Relaxed surfaces of ZnTe10Cd2Be7 (P-4m2)

Miller indices refer to the conventional cell with roughly a = 4.1 Å, c = 29.9 Å. A slab's termination, or an adsorbate's site, needn't be the most stable one. Unless it was free, the lattice is the bulk crystal's, which may come from another functional.

A (100) slab (21 Be, 6 Cd, 30 Te and 3 Zn atoms), relaxed in r2SCAN+rVV10 with the first 20 atoms held:
60
Lattice="4.1046 0 0 0 29.8667 0 0 0 24.6416" pbc="T T F"
Zn 0 0 11.295
Te 2.052 1.588 11.295
Be 0 6.674 11.295
Te 2.052 8.056 11.295
Be 0 12.183 11.295
Te 2.052 13.558 11.295
Be 0 17.684 11.295
Te 2.052 19.059 11.295
Be 0 23.193 11.295
Te 2.052 24.541 11.295
Cd 2.052 3.453 13.347
Te 0 5.325 13.347
Be 2.052 9.433 13.347
Te 0 10.808 13.347
Be 2.052 14.933 13.347
Te 0 16.309 13.347
Be 2.052 20.434 13.347
Te 0 21.81 13.347
Cd 2.052 26.414 13.347
Te 0 28.279 13.347
Te 2.052 1.671 6.695
Te 2.052 24.542 6.832
Te 2.052 13.639 7.146
Te 2.052 19.155 7.149
Te 2.052 8.07 7.175
Zn 0 0.394 7.53
Be 0 23.563 7.623
Be 0 6.975 7.782
Be 0 12.56 7.752
Be 0 18.077 7.756
Cd 2.052 3.262 8.997
Cd 2.052 26.308 9.032
Be 2.052 9.396 9.233
Be 2.052 14.913 9.241
Be 2.052 20.44 9.238
Te 0 28.257 9.158
Te 0 5.174 9.323
Te 0 10.766 9.302
Te 0 16.28 9.305
Te 0 21.826 9.277
Te 2.052 8.016 15.327
Te 2.052 13.525 15.334
Te 2.052 19.019 15.328
Be 0 6.632 15.448
Be 0 12.158 15.404
Be 0 17.656 15.4
Be 0 23.194 15.446
Te 2.052 1.553 15.493
Te 2.052 24.583 15.509
Zn 0 29.757 15.594
Be 2.052 9.804 16.879
Be 2.052 15.312 16.891
Be 2.052 20.791 16.897
Cd 2.052 3.845 16.979
Cd 2.052 26.841 17.074
Te 0 10.883 17.495
Te 0 16.391 17.499
Te 0 21.86 17.511
Te 0 5.521 17.6
Te 0 28.453 17.852

A (1 1 10) slab (35 Be, 10 Cd, 50 Te and 5 Zn atoms), relaxed in r2SCAN+rVV10 with the first 32 atoms held:
100
Lattice="5.8048 0 0 0 41.6464 0 0 0 23.8841" pbc="T T F"
Te 4.354 36.249 10.108
Cd 0 25.918 10.185
Be 0 34.252 10.19
Be 0 30.251 10.349
Te 4.354 32.253 10.272
Te 4.354 28.272 10.45
Te 1.451 12.543 11.353
Te 1.451 8.562 11.531
Be 2.902 10.564 11.454
Be 2.902 6.563 11.613
Cd 2.902 14.897 11.617
Te 1.451 4.566 11.695
Be 2.902 2.568 11.777
Te 1.451 0.571 11.86
Te 1.451 17.246 11.876
Zn 2.902 19.396 11.942
Be 2.902 40.219 11.942
Te 1.451 21.546 12.008
Te 1.451 38.222 12.024
Be 2.902 36.224 12.107
Te 1.451 34.227 12.189
Cd 2.902 23.895 12.267
Be 2.902 32.229 12.271
Be 2.902 28.228 12.43
Te 1.451 30.231 12.353
Te 1.451 26.249 12.531
Te 4.354 10.52 13.434
Be 0 8.542 13.535
Te 4.354 6.539 13.613
Be 0 4.541 13.694
Cd 0 12.874 13.699
Te 4.354 2.543 13.777
Te 1.632 16.688 6.998
Te 1.446 12.596 7.324
Te 1.183 21.606 7.302
Te 1.396 8.52 7.467
Te 1.387 4.495 7.622
Te 1.189 25.885 7.555
Te 1.379 0.502 7.786
Cd 2.49 19.215 7.801
Be 2.597 14.654 7.858
Te 1.361 38.187 7.936
Be 2.532 10.56 7.985
Te 1.096 30.449 8.149
Te 1.344 34.243 8.121
Be 2.52 6.524 8.153
Zn 2.399 23.721 8.157
Be 2.519 2.518 8.32
Cd 2.455 28.105 8.477
Be 2.516 40.183 8.481
Be 2.494 36.234 8.636
Be 2.465 32.269 8.787
Be 0.032 12.581 9.336
Te 4.475 14.63 9.308
Cd 0.133 17.03 9.349
Be 0.02 8.545 9.503
Te 4.397 10.569 9.466
Te 4.387 6.542 9.633
Be 0.024 4.534 9.668
Zn 0.107 21.519 9.694
Be 0.021 0.541 9.835
Te 4.384 2.542 9.801
Te 4.415 19.358 9.774
Te 4.312 23.613 9.876
Be 0.019 38.213 9.996
Te 4.378 40.203 9.964
Be 0.019 0.579 13.889
Te 4.378 40.235 13.92
Te 4.312 15.179 14.008
Be 0.021 38.251 14.049
Te 4.415 19.434 14.11
Te 4.384 36.25 14.083
Zn 0.107 17.273 14.19
Be 0.024 34.259 14.216
Te 4.387 32.25 14.251
Te 4.397 28.224 14.418
Be 0.02 30.247 14.381
Cd 0.133 21.762 14.535
Be 0.032 26.211 14.548
Te 4.475 24.162 14.576
Be 2.465 6.524 15.097
Be 2.494 2.559 15.248
Cd 2.455 10.687 15.407
Be 2.516 40.255 15.403
Be 2.519 36.274 15.564
Te 1.096 8.344 15.735
Zn 2.399 15.071 15.727
Be 2.52 32.269 15.731
Te 1.344 4.549 15.763
Te 1.361 0.606 15.948
Be 2.532 28.232 15.899
Be 2.597 24.138 16.026
Cd 2.49 19.577 16.083
Te 1.379 38.29 16.098
Te 1.189 12.907 16.33
Te 1.387 34.297 16.262
Te 1.396 30.273 16.417
Te 1.183 17.186 16.582
Te 1.446 26.196 16.56
Te 1.632 22.105 16.886
